Relaxed surfaces of SrSiO3 (P21/c)

Miller indices refer to the conventional cell with roughly a = 7.5 Å, b = 6.1 Å, c = 13.5 Å, beta = 117.1°. A slab's termination, or an adsorbate's site, needn't be the most stable one. Unless it was free, the lattice is the bulk crystal's, which may come from another functional.

A (10-2) slab (72 O, 24 Si and 24 Sr atoms), relaxed in r2SCAN with the first 48 atoms held:
120
Lattice="6.0792 0 0 0 14.9124 0 0 0 33.826" pbc="T T F"
Sr 2.436 1.317 13.683
O 4.096 7.167 13.725
Sr 0.604 8.773 13.683
O 5.023 14.623 13.725
Sr 3.644 4.743 14.118
O 1.056 6.349 14.077
Sr 5.475 12.199 14.118
O 1.983 13.805 14.077
Si 5.169 0.319 15.19
Si 3.95 7.775 15.19
O 0.362 1.366 15.308
O 2.677 8.822 15.308
O 1.969 3.387 15.449
O 1.07 10.844 15.449
O 3.824 0.983 15.731
O 5.372 3.867 15.747
O 5.295 8.439 15.731
O 3.747 11.323 15.747
Si 0.536 2.884 15.963
Si 2.504 10.34 15.963
O 3.586 6.474 16.196
O 5.533 13.93 16.196
Sr 0.551 6.228 16.457
Sr 2.488 13.684 16.457
Sr 3.591 2.861 17.369
Sr 5.528 10.317 17.369
O 0.546 2.615 17.63
O 2.493 10.071 17.63
Si 3.575 6.205 17.863
Si 5.544 13.661 17.863
O 2.255 0.649 18.095
O 2.333 5.222 18.079
O 0.784 8.105 18.095
O 0.707 12.678 18.079
O 5.009 5.701 18.377
O 4.11 13.157 18.377
O 5.717 0.266 18.518
O 3.402 7.722 18.518
Si 0.91 1.314 18.637
Si 2.129 8.77 18.637
O 4.096 2.74 19.75
Sr 0.604 4.346 19.708
O 5.023 10.196 19.75
Sr 2.436 11.802 19.708
Sr 3.644 0.316 20.143
O 1.056 1.922 20.101
Sr 5.475 7.772 20.143
O 1.983 9.378 20.101
O 5.253 3.836 7.773
O 3.865 11.293 7.773
Sr 5.563 1.591 8.255
Sr 3.556 9.047 8.255
Si 5.253 4.659 9.136
Si 3.866 12.115 9.136
O 0.352 5.828 9.204
O 2.687 13.285 9.204
O 1.185 0.588 9.566
O 3.83 0.81 9.638
O 1.855 8.045 9.566
O 5.289 8.266 9.638
O 3.884 5.212 9.735
O 5.235 12.668 9.735
Si 0.477 7.302 9.915
Si 2.562 14.758 9.915
O 5.79 3.432 10.221
O 3.329 10.888 10.221
Sr 2.456 3.285 10.466
Sr 0.583 10.742 10.466
Sr 3.577 7.166 11.326
Sr 5.542 14.622 11.326
O 0.419 7.003 11.585
O 2.621 14.459 11.585
Si 5.574 3.151 11.866
Si 3.545 10.607 11.866
O 2.209 5.1 12.061
O 0.83 12.556 12.061
O 0.708 2.169 12.188
O 2.331 9.625 12.188
O 4.087 2.68 12.261
O 5.032 10.136 12.261
O 5.693 4.663 12.556
Si 0.855 5.744 12.618
O 3.426 12.12 12.556
Si 2.184 13.2 12.618
Si 3.895 3.345 21.208
Si 5.224 10.801 21.208
O 2.653 4.425 21.27
O 0.386 11.882 21.27
O 1.048 6.409 21.565
O 3.748 6.92 21.638
O 1.992 13.865 21.565
O 5.371 14.376 21.638
O 5.249 3.989 21.765
O 3.87 11.445 21.765
Si 2.535 5.938 21.96
Si 0.505 13.394 21.96
O 3.458 2.086 22.241
O 5.661 9.542 22.241
Sr 0.538 1.923 22.5
Sr 2.502 9.379 22.5
Sr 5.496 5.803 23.36
Sr 3.623 13.26 23.36
O 2.751 5.657 23.605
O 0.289 13.113 23.605
Si 3.517 1.787 23.912
Si 5.602 9.243 23.912
O 0.845 3.877 24.091
O 2.195 11.333 24.091
O 2.249 0.823 24.188
O 0.791 8.279 24.188
O 4.895 1.044 24.26
O 4.224 8.5 24.26
O 3.392 3.26 24.622
O 5.727 10.716 24.622
Si 2.214 4.43 24.69
Si 0.826 11.886 24.69
Sr 0.517 0.041 25.571
Sr 2.523 7.498 25.571
O 2.214 5.252 26.053
O 0.826 12.708 26.053
